Relaxed point defects in Ca3Si2P4 (P21/c)

Each is one defect in a periodic cell, named by the atoms that it adds and removes. Nearby atoms may have rearranged, and its site needn't be the most stable one. Unless it was free, the lattice is the bulk crystal's, which may come from another functional.

Ni in place of one Si atom (Ca36NiP48Si23, charge -2), loosely relaxed in r2SCAN:
108
Lattice="-9.6652 0 6.4334 1.9447 0 12.8744 0 17.2406 0" pbc="T T T"
P -0.237 11.823 1.421
P -0.69 7.559 1.564
P -0.57 16.2 1.621
P -1.046 3.208 1.792
Si -2.728 2.213 3.036
Ca -3.085 7.689 3.212
Ca -2.731 11.856 3.186
Ca -3.043 16.126 3.151
Ca 0.483 1.043 3.293
Ca 0.219 5.458 3.298
Si 0.066 14.972 3.407
Si -3.741 4.182 3.757
P -1.623 14.092 4.615
P -5.413 12.056 4.655
P -5.517 16.073 4.736
P -1.994 1.08 4.787
P -5.43 7.457 4.891
P -1.8 9.779 4.93
P -5.533 3.44 4.988
P -2.321 5.425 5.013
Ni -0.027 12.836 5.725
Si -7.194 12.797 5.895
Si -4.002 6.409 6.251
Ca -4.028 14.063 6.331
Ca -4.416 0.975 6.403
Ca -4.309 9.735 6.38
Ca -8.171 3.152 6.503
Ca -1.067 3.161 6.515
Ca -7.877 7.554 6.496
Ca -0.785 7.598 6.523
Ca -0.749 16.092 6.453
Ca -7.829 16.217 6.459
Si -8.225 10.836 6.618
Si -0.98 11.04 6.635
Si -5.034 4.45 6.977
P 0.321 13.636 7.824
P -6.766 9.762 7.926
P -2.794 11.822 7.87
P -6.699 13.819 7.854
P -3.278 7.546 8.006
P 0.317 9.791 8.002
P -6.743 1.179 8.115
P 0.332 1.157 8.111
P -3.177 16.179 8.11
P -3.617 3.205 8.226
P -6.824 5.18 8.208
P 0.27 5.189 8.211
Si -1.406 13.087 9.121
Si -8.469 13.042 9.159
Si -5.296 2.209 9.466
Ca 1.394 16.084 9.55
Ca -5.702 7.638 9.629
Ca 1.399 7.653 9.624
Ca -5.44 11.778 9.592
Ca -5.667 16.136 9.585
Ca -2.083 1.053 9.736
Ca -2.351 5.456 9.736
Ca -2.022 9.649 9.676
Ca -9.077 9.7 9.699
Si -2.459 15.015 9.863
Si -6.319 4.168 10.198
Si 0.774 4.163 10.194
P -7.925 12.004 11.06
P -0.922 12.068 11.128
P -4.145 14.032 11.1
P -4.576 1.071 11.223
P -8.102 16.054 11.166
P -1.005 16.067 11.21
P -8.027 7.45 11.337
P -0.929 7.452 11.34
P -4.425 9.668 11.319
P -8.109 3.438 11.428
P -1.016 3.44 11.432
P -4.901 5.417 11.444
Si -2.714 12.789 12.333
Si -6.578 6.417 12.685
Si 0.519 6.414 12.688
Ca -7.018 0.955 12.831
Ca 0.165 9.727 12.809
Ca -6.954 9.76 12.778
Ca -6.786 14.008 12.806
Ca 0.431 14.069 12.824
Ca 0.097 0.973 12.853
Ca -3.336 16.217 12.914
Ca -3.645 3.17 12.954
Ca -3.349 7.563 12.965
Si -3.72 10.83 13.073
Si -7.605 4.455 13.414
Si -0.511 4.456 13.418
P -5.399 11.821 14.31
P -2.2 13.8 14.309
P -5.844 7.562 14.431
P -2.26 9.81 14.433
P -5.77 16.148 14.519
P -2.236 1.187 14.554
P -2.293 5.208 14.65
P -6.197 3.197 14.657
Si -3.976 13.07 15.547
Si -7.884 2.193 15.892
Ca -7.975 11.803 16.015
Ca -4.598 9.64 16.127
Ca -4.671 1.05 16.157
Ca -4.924 5.458 16.16
Si -5.021 15.019 16.277
P -6.689 14.021 17.52
P -7.159 1.046 17.639
P -7.023 9.687 17.742
P -7.473 5.411 17.875

Ni in place of one Si atom (Ca36NiP48Si23, atomic moments summing to 1.3 μB), loosely relaxed in r2SCAN:
108
Lattice="-9.6652 0 6.4334 1.9447 0 12.8744 0 17.2406 0" pbc="T T T"
P -0.251 11.825 1.433
P -0.7 7.557 1.562
P -0.585 16.174 1.653
P -1.042 3.204 1.792
Si -2.723 2.211 3.027
Ca -3.074 16.15 3.14
Ca -3.115 7.636 3.184
Ca -2.784 11.814 3.155
Ca 0.495 1.063 3.297
Ca 0.219 5.451 3.295
Si 0.12 15.003 3.416
Si -3.744 4.172 3.763
P -1.577 14.045 4.635
P -5.422 12.056 4.657
P -5.514 16.063 4.75
P -1.992 1.067 4.782
P -5.44 7.458 4.895
P -1.838 9.749 4.91
P -5.535 3.44 4.992
P -2.326 5.424 5.011
Ni -0.056 12.893 5.839
Si -7.206 12.79 5.891
Si -4.005 6.408 6.25
Ca -4.068 14.075 6.343
Ca -4.418 0.994 6.403
Ca -4.36 9.707 6.376
Ca -0.742 16.226 6.45
Ca -8.163 3.163 6.507
Ca -1.069 3.168 6.513
Ca -7.882 7.542 6.505
Ca -0.783 7.548 6.519
Ca -7.832 16.238 6.465
Si -8.239 10.836 6.624
Si -1.067 10.92 6.621
Si -5.036 4.451 6.981
P -2.777 11.837 7.828
P 0.34 13.743 7.855
P -6.706 13.805 7.871
P -3.274 7.557 7.999
P -6.789 9.786 7.962
P 0.322 9.827 7.966
P -6.742 1.175 8.117
P 0.343 1.169 8.116
P -3.16 16.172 8.09
P -3.618 3.204 8.225
P -6.824 5.182 8.213
P 0.27 5.187 8.216
Si -8.486 13.061 9.129
Si -1.397 13.068 9.128
Si -5.294 2.211 9.467
Ca -5.701 7.619 9.626
Ca 1.411 7.625 9.628
Ca -5.425 11.779 9.591
Ca 1.43 16.147 9.581
Ca -5.652 16.157 9.577
Ca -2.08 1.071 9.732
Ca -2.357 5.45 9.732
Ca -9.105 9.632 9.685
Ca -2.022 9.619 9.679
Si -2.437 15.026 9.845
Si -6.321 4.167 10.201
Si 0.77 4.166 10.202
P -8.004 12.002 11.087
P -0.91 12.054 11.109
P -4.116 14.023 11.076
P -4.567 1.061 11.218
P -8.079 16.049 11.191
P -0.993 16.058 11.201
P -8.029 7.448 11.336
P -0.928 7.455 11.326
P -4.43 9.687 11.301
P -8.109 3.437 11.433
P -1.018 3.439 11.435
P -4.904 5.416 11.445
Si -2.697 12.788 12.33
Si -6.58 6.409 12.685
Si 0.514 6.411 12.683
Ca -6.995 0.986 12.841
Ca -6.927 9.717 12.776
Ca 0.161 9.705 12.806
Ca -6.701 14.042 12.785
Ca 0.436 14.069 12.81
Ca 0.1 0.989 12.851
Ca -3.645 3.169 12.948
Ca -3.358 7.546 12.947
Ca -3.324 16.236 12.907
Si -3.719 10.831 13.063
Si -7.606 4.451 13.419
Si -0.512 4.454 13.42
P -5.399 11.826 14.297
P -2.195 13.802 14.314
P -5.846 7.564 14.429
P -2.268 9.802 14.418
P -5.755 16.152 14.519
P -2.231 1.178 14.553
P -6.192 3.201 14.664
P -2.3 5.189 14.651
Si -3.98 13.071 15.544
Si -7.873 2.205 15.901
Ca -7.942 11.795 16.023
Ca -4.6 9.624 16.12
Ca -4.66 1.065 16.162
Ca -4.925 5.455 16.161
Si -5.016 15.022 16.276
P -6.687 14.031 17.52
P -7.145 1.057 17.652
P -7.023 9.689 17.745
P -7.474 5.414 17.879

Ni in place of one Si atom (Ca36NiP48Si23, charge +2), loosely relaxed in r2SCAN:
108
Lattice="-9.6652 0 6.4334 1.9447 0 12.8744 0 17.2406 0" pbc="T T T"
P -0.213 11.754 1.298
P -0.686 7.567 1.502
P -0.597 16.163 1.623
P -1.052 3.209 1.774
Si -2.734 2.212 3.009
Ca -2.776 11.786 3.124
Ca -3.093 16.165 3.114
Ca -3.122 7.601 3.17
Ca 0.483 1.075 3.272
Ca 0.202 5.438 3.288
Si 0.11 15.047 3.383
Si -3.767 4.164 3.744
P -5.418 12.02 4.598
P -1.544 14.023 4.629
P -5.513 16.043 4.725
P -2.011 1.05 4.752
P -5.493 7.465 4.864
P -1.855 9.69 4.857
P -5.555 3.434 4.975
P -2.363 5.424 4.993
Si -7.232 12.726 5.742
Si -0.134 12.797 5.904
Si -4.043 6.408 6.236
Ca -4.337 9.703 6.335
P -8.449 10.564 6.277
Ca -4.074 14.068 6.328
Ca -4.433 0.987 6.386
Ca -7.836 16.231 6.435
Ca -0.764 16.261 6.449
Ca -8.177 3.148 6.485
Ca -1.112 3.138 6.479
Ca -0.834 7.528 6.463
Ca -7.847 7.344 6.58
Si -1.14 10.831 6.627
Si -5.05 4.437 6.962
Ni -7.511 11.783 7.725
P -6.845 9.689 7.817
P -2.828 11.812 7.848
P -6.637 13.804 7.819
P 0.349 13.83 7.873
P -3.306 7.556 7.983
P 0.323 9.776 7.984
P -6.754 1.166 8.1
P 0.336 1.175 8.098
P -3.179 16.169 8.078
P -3.634 3.201 8.212
P -6.832 5.147 8.219
P 0.207 5.106 8.172
Si -1.432 13.076 9.096
Si -8.495 13.079 9.198
Ca 1.283 7.422 9.42
Si -5.304 2.198 9.454
Ca -5.713 7.579 9.634
Ca -9.109 9.607 9.646
Ca -5.271 11.816 9.615
Ca -5.66 16.164 9.572
Ca 1.419 16.18 9.55
Ca -2.089 1.071 9.716
Ca -2.38 5.437 9.707
Ca -2.03 9.605 9.66
Si -2.447 15.033 9.831
Si -6.333 4.144 10.211
Si 0.746 4.14 10.18
P -8.015 12.045 11.138
P -0.895 12.036 11.069
P -4.109 14.036 11.091
P -4.575 1.053 11.205
P -8.1 16.05 11.172
P -0.993 16.054 11.176
P -8.042 7.442 11.332
P -0.889 7.482 11.295
P -4.458 9.649 11.285
P -8.133 3.434 11.419
P -1.039 3.446 11.418
P -4.923 5.41 11.456
Si -2.689 12.777 12.314
Si 0.512 6.397 12.65
Si -6.604 6.407 12.694
Ca -7.004 0.992 12.821
Ca 0.086 0.999 12.822
Ca -6.943 9.686 12.775
Ca 0.093 9.698 12.836
Ca -6.663 14.08 12.779
Ca 0.432 14.071 12.77
Ca -3.658 3.156 12.936
Ca -3.359 7.509 12.921
Ca -3.314 16.249 12.893
Si -3.738 10.817 13.026
Si -7.625 4.433 13.403
Si -0.525 4.449 13.403
P -5.415 11.788 14.309
P -2.178 13.78 14.295
P -2.272 9.785 14.378
P -2.237 1.18 14.535
P -5.849 7.578 14.451
P -5.75 16.165 14.508
P -2.31 5.187 14.628
P -6.205 3.199 14.651
Si -3.973 13.065 15.505
Si -7.876 2.195 15.886
Ca -7.997 11.882 15.925
Ca -4.925 5.432 16.13
Ca -4.495 9.607 16.051
Ca -4.662 1.064 16.151
Si -5.006 15.017 16.244
P -6.711 14.003 17.468
P -7.151 1.047 17.638
P -7.483 5.431 17.825

Ni in place of one Si atom (Ca36NiP48Si23, charge -4), relaxed in r2SCAN:
108
Lattice="-9.6652 0 6.4334 1.9447 0 12.8744 0 17.2406 0" pbc="T T T"
P -0.222 11.854 1.445
P -0.69 7.556 1.552
P -0.547 16.196 1.611
P -1.037 3.204 1.789
Si -2.72 2.2 3.032
Ca -3.091 7.68 3.209
Ca -2.688 11.837 3.235
Ca -3.002 16.092 3.164
Ca 0.488 1.035 3.278
Ca 0.218 5.469 3.297
Si 0.084 14.98 3.443
Si -3.738 4.171 3.749
P -5.406 12.04 4.647
P -1.583 14.083 4.638
P -5.499 16.061 4.734
P -1.984 1.078 4.785
P -5.459 7.446 4.89
P -1.887 9.629 4.9
P -5.528 3.423 4.978
P -2.321 5.401 5.003
Ni -0.005 12.841 5.751
Si -7.175 12.804 5.9
Si -4 6.416 6.233
Ca -4 14.038 6.334
Ca -4.401 0.96 6.399
Ca -4.304 9.721 6.394
Ca -0.705 16.058 6.442
Ca -8.165 3.151 6.497
Ca -1.06 3.155 6.511
Ca -7.891 7.57 6.486
Ca -0.815 7.596 6.525
Si -1.008 11.019 6.515
Ca -7.822 16.197 6.455
Si -8.224 10.853 6.632
Si -5.029 4.451 6.962
P -6.673 13.829 7.847
P 0.367 13.755 7.843
P -6.779 9.752 7.929
P -2.81 11.797 7.87
P -3.296 7.52 8.02
P 0.287 9.758 7.989
P -6.734 1.184 8.096
P 0.336 1.165 8.111
P -3.157 16.181 8.104
P -3.611 3.207 8.218
P -6.82 5.183 8.201
P 0.276 5.189 8.209
Si -1.369 13.083 9.071
Si -8.43 13.066 9.189
Si -5.291 2.207 9.456
Ca 1.394 16.064 9.544
Ca -5.71 7.644 9.633
Ca 1.397 7.676 9.613
Ca -2.033 9.67 9.64
Ca -5.431 11.785 9.592
Ca -5.652 16.13 9.577
Ca -2.076 1.043 9.733
Ca -2.345 5.451 9.742
Ca -9.103 9.746 9.734
Si -2.439 14.995 9.852
Si -6.315 4.169 10.19
Si 0.783 4.159 10.186
P -7.888 12.027 11.07
P -0.919 12.068 11.118
P -4.134 14.04 11.096
P -8.064 16.106 11.137
P -4.568 1.073 11.218
P -1.004 16.068 11.212
P -8.037 7.453 11.34
P -0.932 7.454 11.342
P -4.431 9.657 11.325
P -8.106 3.437 11.42
P -1.004 3.425 11.428
P -4.898 5.412 11.441
Si -2.708 12.785 12.323
Si -6.58 6.423 12.679
Si 0.519 6.413 12.679
Ca -7.016 0.946 12.828
Ca 0.169 9.743 12.813
Ca -6.976 9.786 12.784
Ca -6.836 14.031 12.794
Ca 0.443 14.065 12.82
Ca 0.107 0.952 12.86
Ca -3.326 16.195 12.92
Ca -3.636 3.163 12.955
Ca -3.348 7.575 12.965
Si -3.723 10.829 13.069
Si -0.503 4.448 13.412
Si -7.599 4.455 13.408
P -5.398 11.834 14.305
P -2.183 13.778 14.311
P -5.842 7.555 14.43
P -2.255 9.817 14.427
P -5.75 16.154 14.522
P -2.23 1.174 14.556
P -6.187 3.196 14.648
P -2.291 5.196 14.642
Si -3.966 13.061 15.546
Si -7.872 2.187 15.887
Ca -8.004 11.825 15.963
Ca -4.6 9.649 16.117
Ca -4.662 1.035 16.161
Ca -4.921 5.456 16.163
Si -5.012 15.013 16.275
P -6.679 14.007 17.521
P -7.151 1.045 17.639
P -7.023 9.716 17.742
P -7.466 5.407 17.864

Ni in place of one Si atom (Ca36NiP48Si23, charge -3, atomic moments summing to 0.7 μB), relaxed in r2SCAN:
108
Lattice="-9.6652 0 6.4334 1.9447 0 12.8744 0 17.2406 0" pbc="T T T"
P -0.235 11.836 1.428
P -0.698 7.556 1.561
P -0.566 16.195 1.618
P -1.049 3.207 1.792
Si -2.731 2.207 3.036
Ca -3.099 7.684 3.214
Ca -2.711 11.836 3.217
Ca -3.029 16.108 3.163
Ca 0.48 1.04 3.286
Ca 0.211 5.464 3.3
Si 0.072 14.976 3.422
Si -3.747 4.174 3.758
P -1.605 14.09 4.627
P -5.411 12.049 4.655
P -5.513 16.068 4.738
P -1.995 1.082 4.787
P -5.454 7.444 4.891
P -1.856 9.672 4.899
P -5.539 3.429 4.988
P -2.331 5.412 5.012
Ni -0.007 12.859 5.76
Si -7.187 12.797 5.9
Si -4.012 6.408 6.245
Ca -4.012 14.047 6.341
Ca -4.412 0.965 6.405
Ca -4.302 9.728 6.385
Ca -8.174 3.151 6.503
Ca -1.069 3.158 6.516
Ca -7.889 7.564 6.498
Ca -0.805 7.602 6.53
Ca -0.738 16.075 6.455
Ca -7.83 16.203 6.459
Si -8.228 10.842 6.625
Si -1.004 11.027 6.554
Si -5.039 4.447 6.973
P -6.774 9.758 7.93
P -2.816 11.803 7.88
P 0.36 13.745 7.871
P -6.69 13.822 7.852
P -3.296 7.525 8.015
P 0.292 9.769 7.993
P -6.743 1.181 8.11
P 0.329 1.162 8.116
P -3.175 16.182 8.111
P -3.62 3.205 8.226
P -6.829 5.179 8.207
P 0.268 5.185 8.213
Si -1.387 13.089 9.087
Si -8.455 13.048 9.175
Si -5.299 2.208 9.466
Ca -5.713 7.641 9.632
Ca 1.38 7.669 9.615
Ca -5.431 11.785 9.598
Ca -5.663 16.13 9.585
Ca 1.385 16.069 9.554
Ca -2.085 1.045 9.738
Ca -2.352 5.454 9.741
Ca -9.094 9.718 9.716
Ca -2.028 9.661 9.653
Si -2.452 15.004 9.859
Si -6.323 4.169 10.197
Si 0.773 4.161 10.193
P -7.91 12.013 11.064
P -0.929 12.07 11.118
P -4.142 14.039 11.103
P -4.578 1.072 11.225
P -8.091 16.082 11.156
P -1.015 16.07 11.218
P -8.034 7.444 11.34
P -0.938 7.449 11.347
P -4.435 9.655 11.325
P -8.112 3.438 11.428
P -1.016 3.432 11.432
P -4.904 5.414 11.446
Si -2.716 12.785 12.328
Si -6.583 6.417 12.687
Si 0.512 6.412 12.688
Ca -7.021 0.95 12.835
Ca 0.157 9.736 12.81
Ca -6.977 9.774 12.783
Ca -6.816 14.013 12.805
Ca 0.428 14.064 12.82
Ca 0.097 0.96 12.857
Ca -3.336 16.203 12.921
Ca -3.647 3.164 12.958
Ca -3.353 7.568 12.969
Si -3.73 10.829 13.069
Si -7.607 4.453 13.415
Si -0.514 4.452 13.417
P -5.403 11.823 14.312
P -2.195 13.784 14.312
P -5.849 7.557 14.436
P -2.269 9.813 14.43
P -5.764 16.152 14.525
P -2.238 1.178 14.558
P -2.299 5.197 14.649
P -6.198 3.195 14.659
Si -3.974 13.064 15.55
Si -7.884 2.19 15.895
Ca -8.002 11.815 15.984
Ca -4.603 9.645 16.129
Ca -4.672 1.039 16.162
Ca -4.931 5.455 16.163
Si -5.021 15.014 16.28
P -6.687 14.008 17.523
P -7.157 1.048 17.644
P -7.031 9.701 17.743
P -7.477 5.412 17.873

Ni in place of one Si atom (Ca36NiP48Si23, charge -1, atomic moments summing to 0.8 μB), loosely relaxed in r2SCAN:
108
Lattice="-9.6652 0 6.4334 1.9447 0 12.8744 0 17.2406 0" pbc="T T T"
P -0.239 11.819 1.438
P -0.693 7.561 1.562
P -0.589 16.158 1.661
P -1.046 3.205 1.793
Si -2.728 2.214 3.035
Ca -3.101 7.666 3.193
Ca -2.769 11.839 3.172
Ca -3.071 16.138 3.164
Ca 0.481 1.045 3.299
Ca 0.221 5.454 3.294
Si 0.079 14.974 3.446
Si -3.744 4.18 3.76
P -5.425 12.062 4.661
P -1.638 14.071 4.663
P -1.999 1.077 4.79
P -5.529 16.074 4.752
P -5.433 7.453 4.888
P -1.811 9.773 4.91
P -5.535 3.441 4.992
P -2.322 5.427 5.011
Ni -0.014 12.84 5.702
Si -7.208 12.795 5.899
Si -4.003 6.409 6.25
Ca -4.069 14.08 6.349
Ca -4.421 0.988 6.41
Ca -4.335 9.72 6.362
Ca -8.169 3.159 6.509
Ca -1.07 3.168 6.517
Ca -7.877 7.551 6.496
Ca -0.78 7.579 6.517
Ca -7.844 16.228 6.467
Ca -0.757 16.161 6.466
Si -8.232 10.833 6.621
Si -1.022 10.998 6.612
Si -5.035 4.452 6.98
P -2.788 11.834 7.835
P 0.329 13.673 7.799
P -6.769 9.771 7.931
P -6.713 13.813 7.876
P -3.273 7.557 7.999
P 0.325 9.823 7.965
P -6.75 1.175 8.121
P 0.334 1.163 8.117
P -3.181 16.184 8.107
P -3.62 3.207 8.23
P -6.823 5.184 8.212
P 0.272 5.191 8.215
Si -1.407 13.094 9.1
Si -8.476 13.041 9.166
Si -5.299 2.211 9.469
Ca -5.7 7.631 9.626
Ca 1.403 7.648 9.623
Ca -5.4 11.769 9.575
Ca -5.665 16.147 9.591
Ca 1.41 16.115 9.564
Ca -2.088 1.064 9.737
Ca -2.352 5.456 9.733
Ca -2.008 9.64 9.673
Ca -9.073 9.656 9.69
Si -2.456 15.023 9.854
Si -6.321 4.169 10.201
Si 0.772 4.168 10.2
P -7.883 11.964 11.055
P -0.914 12.072 11.1
P -4.133 14.028 11.091
P -4.577 1.069 11.226
P -8.097 16.048 11.192
P -1 16.063 11.203
P -8.024 7.441 11.337
P -0.926 7.453 11.334
P -4.409 9.672 11.306
P -8.11 3.436 11.432
P -1.017 3.439 11.434
P -4.9 5.416 11.444
Si -2.7 12.791 12.326
Si -6.575 6.41 12.687
Si 0.52 6.413 12.686
Ca -7.005 0.971 12.845
Ca -6.924 9.728 12.771
Ca 0.162 9.72 12.802
Ca -6.735 14.021 12.801
Ca 0.43 14.063 12.813
Ca 0.096 0.975 12.861
Ca -3.333 16.225 12.911
Ca -3.646 3.169 12.956
Ca -3.347 7.556 12.957
Si -3.711 10.832 13.063
Si -7.605 4.452 13.418
Si -0.511 4.457 13.418
P -5.392 11.818 14.301
P -2.197 13.804 14.312
P -5.841 7.563 14.432
P -2.26 9.809 14.426
P -5.763 16.15 14.523
P -2.236 1.179 14.56
P -6.196 3.199 14.666
P -2.295 5.201 14.65
Si -3.979 13.071 15.546
Si -7.882 2.201 15.9
Ca -7.964 11.807 16.007
Ca -4.594 9.634 16.128
Ca -4.672 1.059 16.16
Ca -4.924 5.456 16.161
Si -5.022 15.02 16.28
P -6.693 14.026 17.52
P -7.158 1.051 17.649
P -7.026 9.693 17.74
P -7.471 5.415 17.876

Ni in place of one Si atom (Ca36NiP48Si23, charge +1, atomic moments summing to 0.7 μB), loosely relaxed in r2SCAN:
108
Lattice="-9.6652 0 6.4334 1.9447 0 12.8744 0 17.2406 0" pbc="T T T"
P -0.263 11.823 1.43
P -0.708 7.555 1.561
P -0.595 16.19 1.651
P -1.044 3.202 1.79
Si -2.716 2.201 3.022
Ca -2.802 11.793 3.145
Ca -3.082 16.146 3.128
Ca -3.128 7.622 3.18
Ca 0.218 5.448 3.293
Si 0.138 15.028 3.395
Si -3.746 4.163 3.766
P -1.511 13.994 4.633
P -5.428 12.05 4.658
P -5.508 16.052 4.749
P -1.989 1.05 4.777
P -5.447 7.457 4.902
P -1.856 9.743 4.912
P -5.537 3.436 4.99
P -2.33 5.421 5.008
Si -7.21 12.782 5.888
Ni -0.05 12.917 5.918
Si -4.009 6.403 6.251
Ca -4.072 14.064 6.345
Ca -4.418 0.995 6.4
Ca -4.375 9.699 6.381
Ca -8.161 3.165 6.504
Ca -1.069 3.169 6.509
Ca -7.886 7.53 6.514
Ca -0.788 7.535 6.52
Ca -7.832 16.243 6.466
Ca -0.734 16.243 6.45
Si -8.253 10.833 6.621
Si -1.09 10.899 6.623
Si -5.039 4.447 6.98
P -2.779 11.834 7.838
P -6.706 13.8 7.869
P 0.327 13.774 7.9
P -3.28 7.556 8
P -6.807 9.801 7.978
P 0.308 9.835 7.97
P -6.741 1.173 8.11
P 0.347 1.165 8.116
P -3.153 16.163 8.082
P -3.618 3.2 8.223
P -6.827 5.174 8.212
P 0.268 5.176 8.216
Si -8.5 13.073 9.1
Si -1.4 13.049 9.151
Si -5.293 2.208 9.463
Ca -5.71 7.608 9.624
Ca 1.405 7.612 9.625
Ca -5.419 11.782 9.588
Ca -5.647 16.164 9.571
Ca 1.43 16.151 9.593
Ca -9.161 1.079 9.725
Ca -2.079 1.078 9.73
Ca -2.36 5.445 9.727
Ca -9.126 9.613 9.688
Ca -2.031 9.602 9.691
Si -2.437 15.036 9.847
Si -6.322 4.163 10.201
Si 0.769 4.162 10.203
P -8.078 12.03 11.098
P -0.919 12.047 11.122
P -4.114 14.024 11.074
P -4.564 1.058 11.213
P -8.073 16.053 11.187
P -0.999 16.057 11.208
P -8.035 7.444 11.337
P -0.935 7.447 11.326
P -4.45 9.692 11.301
P -8.111 3.432 11.43
P -1.021 3.436 11.431
P -4.907 5.416 11.443
Si -2.706 12.787 12.34
Si -6.584 6.406 12.684
Si 0.51 6.406 12.682
Ca -6.988 0.995 12.838
Ca 0.102 1.002 12.84
Ca -6.942 9.708 12.778
Ca 0.153 9.69 12.803
Ca -6.693 14.049 12.779
Ca 0.431 14.071 12.81
Ca -3.646 3.168 12.942
Ca -3.365 7.536 12.947
Ca -3.329 16.245 12.909
Si -3.736 10.829 13.064
Si -7.61 4.449 13.416
Si -0.517 4.45 13.418
P -5.415 11.822 14.301
P -2.205 13.802 14.322
P -5.852 7.563 14.426
P -2.278 9.801 14.412
P -5.758 16.152 14.522
P -2.226 1.173 14.551
P -6.192 3.202 14.663
P -2.303 5.176 14.651
Si -3.99 13.064 15.547
Si -7.866 2.203 15.897
Ca -7.94 11.786 16.033
Ca -4.604 9.61 16.12
Ca -4.654 1.072 16.161
Ca -4.927 5.454 16.159
Si -5.02 15.021 16.278
P -6.689 14.03 17.524
P -7.137 1.057 17.648
P -7.029 9.68 17.746
P -7.476 5.414 17.878

Ni in place of one Si atom (Ca36NiP48Si23, charge +3, atomic moments summing to 0.6 μB), loosely relaxed in r2SCAN:
108
Lattice="-9.6652 0 6.4334 1.9447 0 12.8744 0 17.2406 0" pbc="T T T"
P -0.186 11.768 1.296
P -0.677 7.574 1.496
P -0.596 16.161 1.625
P -1.048 3.209 1.773
Si -2.729 2.211 3.009
Ca -2.797 11.792 3.139
Ca -3.095 16.166 3.115
Ca -3.118 7.596 3.165
Ca 0.484 1.077 3.271
Ca 0.202 5.434 3.283
Si 0.103 15.052 3.389
Si -3.765 4.162 3.743
P -5.434 12.017 4.603
P -1.544 14.018 4.627
P -5.515 16.038 4.732
P -2.01 1.048 4.75
P -5.493 7.476 4.867
P -1.86 9.695 4.859
P -5.554 3.437 4.974
P -2.365 5.427 4.995
Si -7.239 12.734 5.741
Si -0.135 12.797 5.905
Si -4.046 6.41 6.232
Ca -4.325 9.715 6.319
P -8.475 10.574 6.272
Ca -4.065 14.067 6.325
Ca -4.432 0.989 6.386
Ca -7.842 16.245 6.431
Ca -8.175 3.141 6.484
Ca -1.111 3.137 6.474
Ca -7.859 7.294 6.546
Ca -0.833 7.524 6.458
Ca -0.77 16.261 6.452
Si -1.134 10.828 6.632
Si -5.048 4.435 6.962
Ni -7.486 11.749 7.736
P -6.884 9.665 7.79
P -2.827 11.809 7.847
P -6.636 13.79 7.824
P 0.345 13.831 7.874
P -3.313 7.575 7.971
P 0.324 9.766 7.984
P -6.751 1.164 8.104
P 0.335 1.177 8.095
P -3.188 16.168 8.084
P -3.631 3.204 8.213
P -6.83 5.145 8.218
P 0.207 5.108 8.167
Si -1.435 13.079 9.099
Si -8.46 13.097 9.216
Ca 1.293 7.421 9.424
Si -5.298 2.195 9.452
Ca 1.411 16.184 9.55
Ca -5.687 7.551 9.65
Ca -5.247 11.825 9.648
Ca -5.66 16.17 9.587
Ca -2.085 1.078 9.715
Ca -2.376 5.442 9.702
Ca -9.142 9.608 9.667
Ca -2.026 9.605 9.664
Si -2.453 15.038 9.837
Si -6.332 4.14 10.209
Si 0.745 4.139 10.174
P -8.011 12.037 11.141
P -0.897 12.04 11.073
P -4.111 14.045 11.102
P -4.57 1.055 11.205
P -8.103 16.047 11.177
P -0.997 16.059 11.179
P -8.034 7.45 11.319
P -0.888 7.479 11.293
P -4.456 9.643 11.288
P -8.134 3.437 11.415
P -1.037 3.451 11.416
P -4.92 5.401 11.458
Si -2.692 12.777 12.32
Si 0.517 6.397 12.644
Si -6.595 6.411 12.686
Ca -7.003 0.994 12.818
Ca 0.089 1.005 12.822
Ca -6.938 9.689 12.783
Ca 0.08 9.691 12.819
Ca -6.665 14.082 12.789
Ca 0.422 14.086 12.768
Ca -3.652 3.154 12.938
Ca -3.356 7.502 12.917
Ca -3.316 16.255 12.9
Si -3.74 10.816 13.028
Si -7.628 4.435 13.396
Si -0.52 4.449 13.404
P -5.419 11.786 14.31
P -2.183 13.78 14.301
P -5.847 7.576 14.444
P -2.27 9.786 14.381
P -2.234 1.18 14.537
P -5.754 16.167 14.514
P -6.206 3.203 14.642
P -2.306 5.186 14.628
Si -3.983 13.065 15.505
Si -7.872 2.194 15.876
Ca -8.002 11.88 15.923
Ca -4.504 9.602 16.041
Ca -4.92 5.429 16.122
Ca -4.659 1.069 16.151
Si -5.01 15.021 16.248
P -6.716 14.008 17.475
P -7.151 1.052 17.631
P -7.482 5.422 17.82
